Relaxed crystal structures

ZrNiPb (F-43m), relaxed in PBE:
{"group": "F-43m", "cell": {"a": 6.241}, "sites": [["Zr", "4a", 0, 0, 0], ["Pb", "4b", 0.5, 0.5, 0.5], ["Ni", "4c", 0.25, 0.25, 0.25]]}

Sr2Pb (Pnma), relaxed in PBE:
{"group": "Pnma", "cell": {"a": 8.489, "b": 5.484, "c": 10.268}, "sites": [["Sr", "4c", 0.0204, 0.25, 0.6823], ["Sr", "4c", 0.1575, 0.25, 0.0734], ["Pb", "4c", 0.249, 0.25, 0.3939]]}

CsPb (C2/c), relaxed in PBE:
{"group": "C2/c", "cell": {"a": 15.963, "b": 8.114, "c": 14.686, "beta": 115.86}, "sites": [["Cs", "8f", 0.3601, 0.6588, 0.3507], ["Cs", "8f", 0.6421, 0.9235, 0.4632], ["Pb", "8f", 0.4273, 0.1692, 0.2991], ["Pb", "8f", 0.5858, 0.4335, 0.3585]]}

CsLiPb2 (Fd-3m), relaxed in PBE:
{"group": "Fd-3m", "origin": 2, "cell": {"a": 13.765}, "sites": [["Li", "16c", 0, 0, 0], ["Cs", "16d", 0.5, 0.5, 0.5], ["Pb", "32e", 0.2067, 0.2067, 0.2067]]}

Cs3LiPb4 (Cmcm), relaxed in PBE:
{"group": "Cmcm", "cell": {"a": 10.847, "b": 14.824, "c": 9.77}, "sites": [["Cs", "4a", 0, 0, 0], ["Cs", "8g", 0.1933, 0.3093, 0.25], ["Li", "4b", 0, 0.5, 0], ["Pb", "8f", 0, 0.2872, 0.5909], ["Pb", "8g", 0.1498, 0.5658, 0.25]]}

Cs3LiPb4 (P-4m2), no spin, relaxed in PBE:
{"group": "P-4m2", "cell": {"a": 7.385, "c": 7.119}, "sites": [["Pb", "4j", 0.2218, 0, 0.147], ["Li", "1d", 0, 0, 0.5], ["Cs", "1b", 0.5, 0.5, 0], ["Cs", "2g", 0, 0.5, 0.3508]]}

ZrPtPb (F-43m), relaxed in PBE:
{"group": "F-43m", "cell": {"a": 6.506}, "sites": [["Zr", "4a", 0, 0, 0], ["Pb", "4b", 0.5, 0.5, 0.5], ["Pt", "4c", 0.25, 0.25, 0.25]]}

Cs3LiPb4 (Cmcm), relaxed in PBE:
{"group": "Cmcm", "cell": {"a": 7.563, "b": 13.717, "c": 14.274}, "sites": [["Pb", "8g", 0.2043, 0.779, 0.25], ["Pb", "8f", 0, 0.9412, 0.1356], ["Li", "4c", 0, 0.1331, 0.25], ["Cs", "4c", 0, 0.5088, 0.25], ["Cs", "8f", 0, 0.6837, -0.0085]]}

Cs4Pb9 (I4mm), relaxed in PBE:
{"group": "I4mm", "cell": {"a": 11.392, "c": 9.954}, "sites": [["Pb", "2a", 0, 0, 0.299], ["Pb", "8c", 0.1523, 0.1523, 0.1053], ["Pb", "8d", 0.1966, 0, 0.8431], ["Cs", "8d", 0.3076, 0, 0.462]]}

Rb4Pb9 (I4mm), relaxed in PBE:
{"group": "I4mm", "cell": {"a": 11.035, "c": 9.679}, "sites": [["Pb", "2a", 0, 0, 0.3068], ["Pb", "8c", 0.1574, 0.1574, 0.1072], ["Pb", "8d", 0.2027, 0, 0.8363], ["Rb", "8d", 0.3102, 0, 0.4586]]}

CsPb6 (Fm-3), relaxed in PBE:
{"group": "Fm-3", "cell": {"a": 14.396}, "sites": [["Cs", "8c", 0.25, 0.25, 0.25], ["Pb", "48h", 0, 0.1127, 0.1831]]}

ZrPdPb (F-43m), relaxed in PBE:
{"group": "F-43m", "cell": {"a": 6.481}, "sites": [["Zr", "4a", 0, 0, 0], ["Pb", "4b", 0.5, 0.5, 0.5], ["Pd", "4c", 0.25, 0.25, 0.25]]}
